Relaxed point defects in W2Sb4O13 (P1)

Each is one defect in a periodic cell, named by the atoms that it adds and removes. Nearby atoms may have rearranged, and its site needn't be the most stable one. Unless it was free, the lattice is the bulk crystal's, which may come from another functional.

One O vacancy (O51Sb16W8), relaxed in r2SCAN+U:
75
Lattice="9.2926 5.2399 0.4913 0.8005 -0.0751 -11.1151 9.9448 15.2068 -4.9663" pbc="T T T"
O 15.853 17.63 -14.975
Sb 14.047 16.547 -14.892
O 14.865 15.187 -13.708
O 8.673 11.982 -13.598
W 10.318 11.234 -13.261
O 13.271 12.888 -13.163
O 12.402 15.666 -13.194
O 6.304 8.099 -12.533
O 9.772 9.833 -12.257
Sb 13.664 14.461 -12.208
O 10.747 12.304 -11.911
O 5.042 5.532 -11.554
Sb 6.896 6.55 -11.423
O 14.495 15.751 -11.024
O 12.062 9.239 -10.894
Sb 16.353 16.731 -10.878
O 12.237 14.167 -10.819
O 8.476 8.131 -10.663
W 10.199 8.769 -10.525
W 10.343 13.756 -10.499
O 17.901 18.436 -10.231
O 5.969 7.375 -9.814
O 9.739 5.184 -9.519
O 9.725 10.17 -9.494
O 15.374 17.682 -9.357
O 10.634 7.655 -9.142
Sb 13.183 11.65 -9.051
O 10.665 12.593 -9.133
Sb 13.302 16.775 -8.986
Sb 6.842 3.687 -8.686
Sb 7.078 8.642 -8.691
O 4.931 4.926 -8.632
O 8.215 7.029 -8.066
O 14.397 15.342 -8.062
O 8.252 12.081 -8.016
O 11.711 10.543 -7.796
W 9.943 6.358 -7.714
W 9.959 11.273 -7.701
O 11.919 15.562 -7.742
O 12.875 12.827 -7.448
O 5.797 2.915 -7.174
Sb 3.771 4.151 -7.063
O 5.928 8.185 -7.024
O 9.361 4.94 -6.765
O 9.271 9.901 -6.718
Sb 13.261 14.492 -6.683
O 10.257 7.459 -6.349
O 10.321 12.327 -6.327
O 18.85 20.078 -6.183
O 4.668 5.506 -5.95
Sb 6.58 6.655 -5.886
Sb 16.295 17.095 -5.467
O 14.031 15.689 -5.354
O 11.813 14.229 -5.261
O 7.916 8.152 -5.11
O 11.377 9.542 -5.073
W 9.707 8.869 -4.912
W 9.984 13.836 -4.916
O 17.47 18.501 -4.632
O 5.523 7.432 -4.314
O 9.275 5.199 -3.984
O 9.095 10.211 -3.87
Sb 12.816 11.765 -3.674
O 10.071 7.67 -3.565
O 10.246 12.616 -3.609
Sb 6.473 3.796 -3.285
O 4.529 5.076 -3.14
Sb 6.635 8.659 -3.138
O 7.684 6.923 -2.516
O 3.136 2.641 -2.347
O 11.326 10.567 -2.298
W 9.401 6.305 -2.206
Sb 3.382 4.386 -1.664
O 5.503 3.347 -1.545
O 9.779 7.361 -0.83
